Relaxed structures from a DFT study of these cases:
- bis(cyclopentadienyl)ruthenium adsorbed on a full inhibitor layer of aniline (bound by aniline → C6H6N* + ½ H2; 5.4 per nm²) on bare Cu(111)
- the reaction RuCp2 → C10H9Ru* + H* (by C-H scission; RuCp2 = bis(cyclopentadienyl)ruthenium) at a full inhibitor layer of aniline (bound by aniline → C6H6N* + ½ H2; 5.4 per nm²) on bare Cu(111)
- the reaction [C6H6N]* + RuCp2 → C5H5* + [C6H6N]Ru(C5H5) (RuCp2 = bis(cyclopentadienyl)ruthenium) at a full inhibitor layer of aniline (bound by aniline → C6H6N* + ½ H2; 5.4 per nm²) on bare Cu(111)
- bis(cyclopentadienyl)ruthenium adsorbed on a full inhibitor layer of aniline (bound by aniline → C6H6N* + ½ H2; 5.4 per nm²), less one molecule per cell, on bare Cu(111)
- the reaction RuCp2 → C10H9Ru* + H* (by C-H scission; RuCp2 = bis(cyclopentadienyl)ruthenium) at a full inhibitor layer of aniline (bound by aniline → C6H6N* + ½ H2; 5.4 per nm²), less one molecule per cell, on bare Cu(111)
- the reaction [C6H6N]* + RuCp2 → C5H5* + [C6H6N]Ru(C5H5) (RuCp2 = bis(cyclopentadienyl)ruthenium) at a full inhibitor layer of aniline (bound by aniline → C6H6N* + ½ H2; 5.4 per nm²), less one molecule per cell, on bare Cu(111)

They can include metastable forms and reference structures, such as a clean host or a free molecule. Learned potentials proposed many of the starting structures, and made any amorphous part.

A slab (C41Cu108H41N6), relaxed in r2SCAN+rVV10 with the first 54 atoms held:
196
Lattice="13.0813 0 0 -6.5407 11.3288 0 0 0 30" pbc="T T F"
Cu 2.907 0 6
Cu 7.267 0 6
Cu 11.628 0 6
Cu 0.727 1.259 6
Cu 5.087 1.259 6
Cu 9.448 1.259 6
Cu -1.454 2.518 6
Cu 2.907 2.518 6
Cu 7.267 2.518 6
Cu 0.727 3.776 6
Cu 5.087 3.776 6
Cu 9.448 3.776 6
Cu -1.454 5.035 6
Cu 2.907 5.035 6
Cu 7.267 5.035 6
Cu -3.634 6.294 6
Cu 0.727 6.294 6
Cu 5.087 6.294 6
Cu -1.454 7.553 6
Cu 2.907 7.553 6
Cu 7.267 7.553 6
Cu -3.634 8.811 6
Cu 0.727 8.811 6
Cu 5.087 8.811 6
Cu -5.814 10.07 6
Cu -1.453 10.07 6
Cu 2.907 10.07 6
Cu 1.454 0 8.056
Cu 5.814 0 8.056
Cu 10.174 0 8.056
Cu -0.727 1.259 8.056
Cu 3.634 1.259 8.056
Cu 7.994 1.259 8.056
Cu 1.454 2.518 8.056
Cu 5.814 2.518 8.056
Cu 10.174 2.518 8.056
Cu -0.727 3.776 8.056
Cu 3.634 3.776 8.056
Cu 7.994 3.776 8.056
Cu -2.907 5.035 8.056
Cu 1.454 5.035 8.056
Cu 5.814 5.035 8.056
Cu -0.727 6.294 8.056
Cu 3.634 6.294 8.056
Cu 7.994 6.294 8.056
Cu -2.907 7.553 8.056
Cu 1.454 7.553 8.056
Cu 5.814 7.553 8.056
Cu -5.087 8.811 8.056
Cu -0.727 8.811 8.056
Cu 3.634 8.811 8.056
Cu -2.907 10.07 8.056
Cu 1.454 10.07 8.056
Cu 5.814 10.07 8.056
Cu 8.716 2.517 10.047
Cu 6.538 1.224 10.096
Cu 10.917 1.233 10.096
Cu 2.175 1.303 10.081
Cu -0.024 2.524 10.116
Cu -2.165 3.757 10.124
Cu 2.155 3.765 10.106
Cu 6.499 3.756 10.098
Cu -0.027 5.016 10.11
Cu 4.351 4.989 10.083
Cu 8.72 5.033 10.101
Cu -2.214 6.257 10.129
Cu 2.171 6.309 10.093
Cu 6.541 6.293 10.093
Cu 4.316 7.544 10.107
Cu 8.721 7.547 10.133
Cu 0.001 7.561 10.091
Cu -2.188 8.801 10.068
Cu 6.561 8.764 10.117
Cu 4.367 10.05 10.083
Cu -4.347 10.062 10.062
Cu -2.145 11.317 10.105
Cu 2.148 11.287 10.121
Cu 6.527 11.316 10.099
Cu 4.363 2.474 10.157
Cu 2.182 8.825 10.16
Cu -0.01 10.031 10.187
Cu 2.9 0.12 11.997
Cu 9.399 1.29 12.003
Cu 2.858 5.098 12.049
Cu 0.751 1.247 12.094
Cu 7.301 2.525 12.065
Cu 9.446 3.76 12.098
Cu 7.235 4.976 12.076
Cu 0.695 6.269 12.073
Cu 5.06 6.258 12.056
Cu -1.452 7.514 12.054
Cu 5.15 8.726 12.082
Cu -3.627 8.812 12.104
Cu -5.773 10.056 12.073
Cu 5.167 1.267 12.242
Cu 11.601 2.432 12.178
Cu 2.915 2.576 12.241
Cu 5.113 3.734 12.207
Cu 0.713 3.775 12.18
Cu -1.493 5.06 12.229
Cu 9.412 6.279 12.227
Cu -1.503 9.986 12.173
Cu 3.032 10.13 12.168
Cu 0.73 11.286 12.244
Cu 5.173 11.274 12.184
Cu 7.256 7.493 12.292
Cu 2.896 7.571 12.272
Cu 0.708 8.744 12.276
N -2.852 9.733 13.732
N 3.718 3.523 13.831
N 4.111 10.773 13.823
N 6.163 0.403 13.863
H 3.86 4.535 13.923
N 8.379 6.932 13.861
N 1.944 8.476 13.853
H -3.552 10.469 13.861
H 2.24 9.441 14.006
H 6.632 4.853 14.057
H 4.651 8.149 14.072
H -1.163 11.119 14.079
H 10.226 0.283 14.202
H -4.208 7.749 14.209
H 8.505 1.613 14.267
C -0.522 2.556 14.286
C 11.167 2.83 14.285
C 0.176 3.801 14.299
C -2.09 4.253 14.325
C -0.807 4.847 14.349
H -0.069 1.588 14.468
H 10.385 2.13 14.517
H 1.666 5.906 14.466
H -0.776 8.218 14.518
H 2.469 1.28 14.608
H 1.214 3.894 14.591
H 10.064 4.75 14.576
H -0.607 5.876 14.607
C 7.269 5.016 14.934
C 5.08 8.774 14.861
C 4.804 10.145 14.874
C 8.156 6.096 14.962
C -2.586 9.261 15.026
C 6.775 0.673 15.092
C 3.557 3.054 15.143
C 1.924 7.915 15.133
C 8.047 1.251 15.189
C 1.767 6.544 15.34
C -1.463 8.482 15.321
C 2.87 1.866 15.435
H -4.365 10.149 15.836
H 5.927 7.091 15.873
C 5.755 8.16 15.906
H 11.561 0.613 16.043
H 6.437 3.344 15.977
C 7.111 4.187 16.036
H 4.504 4.772 16.02
C 5.229 10.88 15.994
C -3.451 9.614 16.073
H 2.206 9.812 16.121
C 4.01 3.829 16.222
C 8.863 6.319 16.153
H -3.499 7.121 16.189
C 6.13 0.32 16.29
C 2.101 8.74 16.258
H -1.414 11.243 16.253
C 8.674 1.405 16.417
H 9.644 1.884 16.475
C 1.759 6.012 16.623
C -1.196 8.11 16.631
C 2.642 1.488 16.751
H 1.603 4.949 16.76
H -0.325 7.507 16.844
H 2.065 0.596 16.956
C 6.176 8.898 17.003
C 5.9 10.263 17.04
C 7.79 4.445 17.221
C 8.669 5.521 17.267
C -3.156 9.276 17.383
C 6.761 0.47 17.513
C 3.822 3.421 17.531
C 2.146 8.2 17.531
C 8.048 0.993 17.589
C 1.968 6.831 17.727
C -2.02 8.526 17.673
C 3.129 2.248 17.809
H 6.698 8.412 17.818
H 6.205 10.859 17.894
H 7.643 3.803 18.08
H 9.23 5.737 18.171
H -3.831 9.581 18.176
H 4.198 4.042 18.337
H 6.237 0.169 18.413
H 2.303 8.86 18.377
H 8.546 1.109 18.544
H 1.982 6.409 18.725
H -1.784 8.252 18.694
H 2.956 1.938 18.832
